Relaxed point defects in SiC (P63mc)

Each is one defect in a periodic cell, named by the atoms that it adds and removes. Nearby atoms may have rearranged, and its site needn't be the most stable one. Unless it was free, the lattice is the bulk crystal's, which may come from another functional.

Ti in place of one Si atom (C48Si47Ti, charge -2, atomic moments summing to 0.9 μB), relaxed in r2SCAN:
96
Lattice="0 0 10.0762 9.233 5.3307 0 0 10.6613 0" pbc="T T T"
Si 4.633 2.675 0.002
Si 0.006 5.325 0.003
Si 3.094 5.339 0.003
Si 6.169 5.338 0.005
Si 1.544 7.989 0.002
Si 4.621 8.006 0.005
Si 7.684 7.997 0.006
Si 3.076 10.669 0.002
Si 6.153 10.669 0.002
Si 7.705 13.325 0.005
Si 9.229 15.982 0.005
C 1.685 2.749 1.828
C 7.575 8.056 1.841
C 9.226 15.859 1.84
C -0.001 5.323 1.891
C 6.157 5.331 1.891
C 3.094 5.352 1.887
C 1.548 7.97 1.888
C 4.595 8.006 1.889
C 3.072 10.664 1.89
C 6.137 10.682 1.888
C 4.644 13.329 1.887
C 7.693 13.303 1.889
Ti 0.038 1.798 2.534
Si 3.094 1.793 2.512
Si 1.561 4.448 2.512
Si 4.617 4.442 2.513
Si 3.079 7.11 2.514
Si 6.143 7.118 2.504
Si 1.528 9.748 2.513
Si 4.606 9.775 2.515
Si 7.667 9.775 2.514
Si 6.158 12.437 2.514
Si 9.23 12.428 2.515
Si 7.698 15.087 2.504
C 3.068 1.776 4.412
C 1.533 4.434 4.413
C 4.609 4.438 4.41
C 3.069 7.101 4.411
C 6.137 7.106 4.408
C 1.524 9.763 4.413
C 4.602 9.77 4.411
C 7.677 9.766 4.414
C 6.146 12.434 4.41
C 9.223 12.427 4.411
C 7.684 15.089 4.408
C 9.212 7.096 4.574
Si 4.609 2.662 5.036
Si 3.072 5.325 5.036
Si 6.155 5.33 5.032
Si 1.531 7.988 5.033
Si 4.607 7.992 5.034
Si 9.226 10.647 5.035
Si 3.062 10.662 5.035
Si 6.144 10.658 5.033
Si 7.687 13.32 5.034
Si 1.523 2.657 5.053
Si 9.215 5.327 5.061
Si 7.682 7.983 5.062
C 1.554 2.674 6.947
C 4.623 2.668 6.921
C 3.083 5.333 6.921
C 6.157 5.331 6.919
C 1.539 7.987 6.92
C 4.608 7.997 6.923
C 7.675 8.007 6.949
C 0 10.64 6.948
C 3.075 10.661 6.922
C 6.148 10.665 6.92
C 9.232 10.659 6.922
C 7.692 13.318 6.923
Si 1.538 0.889 7.56
Si 0 3.552 7.56
Si 3.092 3.561 7.556
Si 1.541 6.213 7.551
Si 4.623 6.222 7.554
Si 7.696 6.22 7.556
Si 0.004 8.87 7.559
Si 3.073 8.886 7.554
Si 6.144 8.894 7.56
Si 7.694 11.544 7.555
Si 4.613 11.554 7.551
Si 6.162 14.218 7.554
C 3.111 3.572 9.435
C 1.55 6.214 9.448
C 7.7 6.222 9.446
C 0.013 8.867 9.438
C 6.147 8.904 9.439
C 4.618 11.561 9.448
C 6.174 14.223 9.45
C 1.543 0.893 9.451
C 0.006 3.555 9.451
C 4.633 6.23 9.45
C 3.079 8.891 9.45
C 7.701 11.547 9.45
Si 1.566 2.681 10.063

Ti in place of one Si atom (C48Si47Ti, charge -1, atomic moments summing to 0.7 μB), loosely relaxed in r2SCAN:
96
Lattice="0 0 10.0762 9.233 5.3307 0 0 10.6613 0" pbc="T T T"
Si 3.079 5.332 0.003
Si 6.156 10.662 0.003
C 1.538 2.669 1.887
C 4.615 2.665 1.885
C 0 5.331 1.886
C 3.078 5.33 1.89
C 6.151 5.33 1.885
C 1.543 7.992 1.887
C 4.617 7.996 1.886
C 7.693 8.002 1.887
C 3.079 10.658 1.886
C 6.155 10.662 1.89
C 7.69 13.323 1.886
C 9.232 15.99 2.028
Si 3.074 1.775 2.512
Si 1.538 4.444 2.513
Si 4.613 4.442 2.514
Si 7.684 4.436 2.532
Si 3.078 7.104 2.515
Si 6.154 7.106 2.513
Si 9.228 7.113 2.532
Si 1.542 9.765 2.534
Si 4.617 9.771 2.513
Si 7.691 9.776 2.515
Si 6.152 12.436 2.514
Si 9.23 12.438 2.513
C 3.074 1.775 4.409
C 1.537 4.448 4.408
C 4.61 4.439 4.408
C 7.682 4.436 4.432
C 3.08 7.105 4.41
C 6.155 7.105 4.41
C 9.231 7.119 4.43
C 1.548 9.765 4.431
C 4.62 9.769 4.408
C 7.693 9.777 4.41
C 6.149 12.435 4.409
C 9.23 12.44 4.411
Si 0 0 5.047
Si 1.538 2.674 5.035
Si 4.613 2.664 5.036
Si -0.001 5.334 5.038
Si 3.077 5.331 5.037
Si 6.148 5.327 5.039
Si 1.543 7.991 5.041
Si 4.618 7.994 5.038
Si 7.692 8.002 5.04
Si 3.084 10.656 5.036
Si 6.155 10.661 5.036
Si 7.687 13.322 5.04
C 0.002 0.002 6.949
C 1.541 2.68 6.913
C 4.616 2.665 6.924
C -0.001 5.331 6.925
C 3.079 5.331 6.922
C 6.146 5.327 6.918
C 1.543 7.988 6.921
C 4.616 7.996 6.925
C 7.689 8.004 6.92
C 3.091 10.656 6.913
C 6.156 10.662 6.922
C 7.686 13.321 6.919
Si 1.568 0.905 7.545
Si -0.001 3.553 7.556
Si 3.08 3.557 7.561
Si 6.157 3.555 7.557
Si 1.541 6.215 7.562
Si 4.615 6.22 7.564
Si 7.672 6.228 7.563
Si 3.077 8.884 7.556
Si 6.153 8.889 7.563
Si 7.694 11.548 7.565
Si 4.621 11.55 7.561
Si 9.23 14.192 7.564
C 1.686 0.974 9.385
C 6.157 3.555 9.449
C 7.565 6.298 9.404
C 0.002 8.733 9.405
C -0.001 3.556 9.451
C 3.094 3.572 9.454
C 1.549 6.19 9.454
C 4.593 6.223 9.457
C 3.079 8.883 9.451
C 6.136 8.909 9.454
C 7.686 11.527 9.457
C 4.64 11.556 9.453
Ti 0.034 0.019 10.074
Si 1.553 2.685 10.067
Si 4.62 2.668 10.07
Si 6.147 5.339 10.062
Si 1.545 7.968 10.066
Si 4.612 7.996 10.073
Si 7.673 8.014 10.066
Si 3.102 10.666 10.066
Si 9.23 10.658 10.073
Si 7.696 13.315 10.063

Ti in place of one Si atom (C92Si91Ti), relaxed in r2SCAN:
184
Lattice="1.5388 7.996 10.0762 10.7718 7.996 0 -9.233 10.6613 0" pbc="T T T"
Si -3.082 5.342 0
Si 0 5.334 0
Si 3.082 5.341 0.001
Si -4.616 7.996 -0.001
Si -1.539 7.997 0
Si 1.535 7.997 0
Si 4.606 7.998 0.001
Si -6.126 10.664 -0.001
Si -3.066 10.658 0.001
Si 0.003 10.66 0.001
Si -4.613 13.328 -0.001
Si -1.544 13.316 0
Si 4.623 13.318 0
C 1.541 2.668 1.888
C 0 5.332 1.889
C 3.078 5.334 1.89
C -4.616 7.996 1.888
C -1.538 7.996 1.889
C 1.538 7.996 1.889
C 4.613 7.996 1.889
C 7.69 7.996 1.887
C -6.151 10.661 1.889
C -3.075 10.66 1.888
C 0.002 10.66 1.89
C 3.078 10.66 1.888
C 6.156 10.662 1.887
C 9.231 10.665 1.888
C -4.616 13.326 1.888
C -1.541 13.324 1.888
C 1.539 13.325 1.886
C 4.619 13.324 1.888
C 7.693 13.33 1.888
C -3.079 15.991 1.887
C -0.002 15.987 1.888
C 3.08 15.987 1.888
C 1.539 18.657 1.972
Si -1.541 4.445 2.52
Si 1.54 4.444 2.52
Si -3.078 7.109 2.52
Si 0.001 7.109 2.521
Si 3.076 7.109 2.522
Si 6.152 7.107 2.519
Si -4.613 9.773 2.521
Si -1.538 9.773 2.52
Si 1.54 9.772 2.52
Si 4.618 9.774 2.518
Si 7.693 9.773 2.52
Si 10.772 9.781 2.528
Si -6.154 12.438 2.52
Si -3.078 12.436 2.52
Si 0 12.438 2.518
Si 3.079 12.438 2.517
Si 6.156 12.438 2.52
Si -4.616 15.103 2.519
Si -1.541 15.1 2.519
Si 1.539 15.101 2.519
Si 4.619 15.1 2.52
Si -0.007 17.764 2.527
Si 3.085 17.764 2.528
C 1.539 4.442 4.413
C 0 7.109 4.417
C 3.076 7.109 4.418
C -4.615 9.773 4.414
C -1.538 9.774 4.413
C 1.539 9.772 4.417
C 4.617 9.774 4.412
C 7.694 9.771 4.415
C -6.157 12.437 4.415
C -3.078 12.437 4.414
C 0 12.44 4.411
C 3.077 12.441 4.411
C 6.155 12.438 4.414
C 9.23 12.439 4.412
C -4.616 15.102 4.411
C -1.54 15.103 4.413
C 1.538 15.105 4.414
C 4.617 15.103 4.413
C 7.692 15.104 4.412
C -3.078 17.768 4.411
C -0.007 17.764 4.422
C 3.085 17.764 4.422
C 1.538 20.442 4.423
Si -0.002 5.329 5.034
Si -1.542 7.996 5.034
Si 1.539 7.997 5.047
Si 4.619 7.996 5.033
Si -3.077 10.661 5.038
Si 0 10.665 5.033
Si 3.079 10.665 5.033
Si 6.155 10.661 5.038
Si 9.231 10.663 5.041
Si -4.617 13.325 5.037
Si -1.54 13.327 5.036
Si 1.538 13.328 5.036
Si 4.616 13.327 5.036
Si 7.693 13.327 5.037
Si -6.153 15.99 5.034
Si -3.078 15.992 5.036
Si -0.002 15.99 5.04
Si 3.079 15.99 5.041
Si 6.154 15.992 5.037
Si -1.541 18.656 5.04
Si 1.539 18.657 5.033
Si 4.618 18.656 5.042
Si 3.078 21.325 5.043
C -3.077 10.661 6.927
C -0.002 10.671 6.917
C 3.08 10.671 6.917
C 6.155 10.661 6.927
C -4.613 13.325 6.925
C -1.538 13.33 6.924
C 1.539 13.328 6.925
C 4.616 13.33 6.924
C 7.692 13.327 6.925
C 10.765 13.321 6.917
C -6.148 15.986 6.918
C -3.076 15.992 6.924
C 0 15.991 6.928
C 3.077 15.991 6.928
C 6.152 15.992 6.925
C 9.224 15.99 6.917
C -4.607 18.655 6.917
C -1.537 18.656 6.927
C 1.539 18.656 6.925
C 4.618 18.657 6.929
C -0.004 21.321 6.927
C 3.079 21.322 6.93
C 1.539 7.996 6.953
Si -0.025 8.899 7.543
Si 3.103 8.899 7.542
Si -7.694 16.852 7.544
Si -1.541 11.556 7.557
Si 1.539 11.552 7.552
Si 4.619 11.556 7.557
Si 7.694 11.55 7.559
Si -3.077 14.217 7.557
Si 0 14.217 7.558
Si 3.077 14.216 7.558
Si 6.154 14.217 7.558
Si 9.232 14.215 7.553
Si -4.615 16.881 7.553
Si -1.538 16.88 7.558
Si 1.538 16.88 7.558
Si 4.614 16.88 7.559
Si 7.688 16.88 7.558
Si -3.072 19.545 7.559
Si 0.001 19.544 7.558
Si 3.078 19.544 7.558
Si 6.156 19.545 7.559
Si 1.535 22.206 7.558
Si 4.621 22.206 7.559
C 3.194 8.952 9.406
C 1.539 11.553 9.448
C 9.231 14.214 9.448
C -4.615 16.881 9.448
C 10.657 16.947 9.407
C 3.077 24.744 9.408
C -1.55 11.572 9.452
C 4.629 11.571 9.452
C -3.08 14.219 9.451
C 0 14.217 9.453
C 3.078 14.217 9.453
C 6.156 14.222 9.452
C -1.539 16.878 9.453
C 1.537 16.881 9.453
C 4.609 16.879 9.453
C 7.672 16.881 9.452
C -3.052 19.546 9.453
C 0.005 19.539 9.452
C 3.079 19.541 9.452
C 6.157 19.542 9.453
C -1.538 22.212 9.452
C 1.527 22.19 9.452
C 4.629 22.19 9.453
Ti 1.541 7.998 10.021
Si -0.016 10.685 10.075
Si 3.094 10.686 10.075
Si 7.691 13.327 10.075
Si 9.206 15.993 10.074
Si 4.617 18.655 10.075
Si 7.693 18.658 10.075
Si 3.078 21.317 10.074
Si 1.526 23.962 10.075
Si 4.629 23.963 10.075
